Relaxed structures: Fm-3m KBr(110) on Cmc21 HfGeTe4(010)

3 cells of KBr(110) on 2 of HfGeTe4(010), with [1-1-2] along [100]; the film is strained by −0.7% and −2.7% in the plane and +1.6% along its normal. The learned potential PET-MAD placed the film on the substrate, for up to three pairs of terminations. DFT then relaxed up to 6 Å on each side of the interface, with the rest of the substrate held and the rest of the film rigid, and the same atoms of each slab alone.

The interface (24 Br, 12 Ge, 12 Hf, 24 K and 48 Te atoms), relaxed in r2SCAN+rVV10:
120
Lattice="7.9606 0 0 0 11.0356 0 0 0 56" pbc="T T F"
Te 0.003 10.693 6.757
Te 3.983 10.693 6.757
Te 0.002 2.099 8.003
Te 3.982 2.099 8.003
Te 1.984 8.017 8.345
Te 5.965 8.017 8.345
Hf 1.988 0.031 8.884
Hf 5.969 0.031 8.884
Te 1.99 4.679 10.01
Te 5.97 4.679 10.01
Ge 3.977 7.636 10.109
Ge 7.958 7.636 10.109
Ge 1.988 2.111 10.787
Ge 5.969 2.111 10.787
Te -0.001 10.209 10.892
Te 3.98 10.209 10.892
Hf 0 5.528 12.011
Hf 3.98 5.528 12.011
Te 0 2.525 12.535
Te 3.98 2.525 12.535
Te 1.99 7.589 12.843
Te 5.97 7.589 12.843
Te 1.99 5.193 14.177
Te 5.97 5.193 14.177
Te 1.99 10.711 14.794
Te 5.97 10.711 14.794
Te 1.99 2.071 16.128
Te 5.97 2.071 16.128
Te 0 8.043 16.436
Te 3.98 8.043 16.436
Hf 0 0.01 16.96
Hf 3.98 0.01 16.96
Te 0 4.68 18.108
Te 3.98 4.68 18.108
Ge 1.99 7.607 18.183
Ge 5.97 7.607 18.183
Ge 0 2.09 18.886
Ge 3.98 2.09 18.886
Te 1.99 10.198 18.96
Te 5.97 10.198 18.96
Hf 1.99 5.528 20.109
Hf 5.97 5.528 20.109
Te 1.99 2.525 20.632
Te 5.97 2.525 20.632
Te 0 7.589 20.94
Te 3.98 7.589 20.94
Te 0 5.193 22.274
Te 3.98 5.193 22.274
Te 0 10.711 22.892
Te 3.98 10.711 22.892
Te 0 2.071 24.226
Te 3.98 2.071 24.226
Te 1.99 8.043 24.534
Te 5.97 8.043 24.534
Hf 1.989 0.003 25.061
Hf 5.971 0.011 25.056
Te 1.985 4.659 26.198
Te 5.965 4.668 26.171
Ge 3.987 7.623 26.277
Ge 7.952 7.621 26.281
Ge 1.977 2.079 26.988
Ge 5.977 2.098 26.997
Te 3.987 10.201 27.058
Te 7.952 10.201 27.06
Hf 3.977 5.541 28.17
Hf 7.955 5.538 28.18
Te 3.972 2.498 28.75
Te 0.004 2.503 28.763
Te 1.978 7.641 28.964
Te 5.962 7.566 29.129
Te 5.943 5.038 30.201
Te 2.014 5.293 30.393
K 4.93 1.258 32.712
Br 7.526 10.455 32.748
Br 2.218 3.031 32.773
K 2.197 8.644 32.779
Br 4.833 6.865 33.068
K 7.582 5.027 33.173
K 0.866 1.232 35.105
Br 3.546 10.533 35.084
Br 6.167 3.069 35.15
K 3.526 4.934 35.179
Br 0.942 6.891 35.227
K 6.215 8.737 35.168
K 4.869 1.307 37.528
Br 2.215 3.147 37.528
K 7.522 4.986 37.528
Br 4.869 6.825 37.528
K 2.215 8.664 37.528
Br 7.522 10.504 37.528
K 0.888 1.307 39.878
Br 6.196 3.147 39.878
K 3.542 4.986 39.878
Br 0.888 6.825 39.878
K 6.196 8.664 39.878
Br 3.542 10.504 39.878
K 4.869 1.307 42.229
Br 2.215 3.147 42.229
K 7.522 4.986 42.229
Br 4.869 6.825 42.229
K 2.215 8.664 42.229
Br 7.522 10.504 42.229
K 0.888 1.307 44.579
Br 6.196 3.147 44.579
K 3.542 4.986 44.579
Br 0.888 6.825 44.579
K 6.196 8.664 44.579
Br 3.542 10.504 44.579
Br 2.222 3.143 46.934
Br 4.876 6.822 46.934
Br 7.529 10.501 46.934
K 4.877 1.307 46.971
K 7.531 4.986 46.971
K 2.224 8.665 46.971
K 0.896 1.3 49.192
K 3.549 4.979 49.192
K 6.203 8.658 49.192
Br 6.208 3.146 49.256
Br 0.901 6.825 49.256
Br 3.555 10.503 49.256

The strained slab of Fm-3m KBr(110) alone (24 Br and 24 K atoms), relaxed in r2SCAN+rVV10:
48
Lattice="7.9606 0 0 0 11.0356 0 0 0 30.24" pbc="T T F"
Br 2.212 3.142 6.924
Br 4.87 6.814 6.912
Br 7.523 10.495 6.916
K 4.872 1.311 6.988
K 7.525 4.989 6.991
K 2.22 8.658 6.988
K 0.883 1.301 9.2
K 3.535 4.981 9.204
K 6.191 8.663 9.205
Br 3.539 10.504 9.248
Br 6.192 3.147 9.255
Br 0.886 6.829 9.254
K 4.858 1.309 11.6
Br 2.204 3.148 11.6
K 7.511 4.987 11.6
Br 4.858 6.827 11.6
K 2.204 8.666 11.6
Br 7.511 10.505 11.6
K 0.878 1.309 13.951
Br 6.185 3.148 13.951
K 3.531 4.987 13.951
Br 0.878 6.827 13.951
K 6.185 8.666 13.951
Br 3.531 10.505 13.951
K 4.858 1.309 16.301
Br 2.204 3.148 16.301
K 7.511 4.987 16.301
Br 4.858 6.827 16.301
K 2.204 8.666 16.301
Br 7.511 10.505 16.301
K 0.878 1.309 18.652
Br 6.185 3.148 18.652
K 3.531 4.987 18.652
Br 0.878 6.827 18.652
K 6.185 8.666 18.652
Br 3.531 10.505 18.652
K 4.866 1.309 21.043
Br 2.211 3.145 21.006
K 7.52 4.987 21.043
Br 4.865 6.824 21.006
K 2.213 8.666 21.043
Br 7.518 10.502 21.006
K 0.885 1.302 23.264
Br 6.197 3.147 23.328
K 3.538 4.98 23.264
Br 0.89 6.826 23.328
K 6.192 8.659 23.264
Br 3.544 10.505 23.328
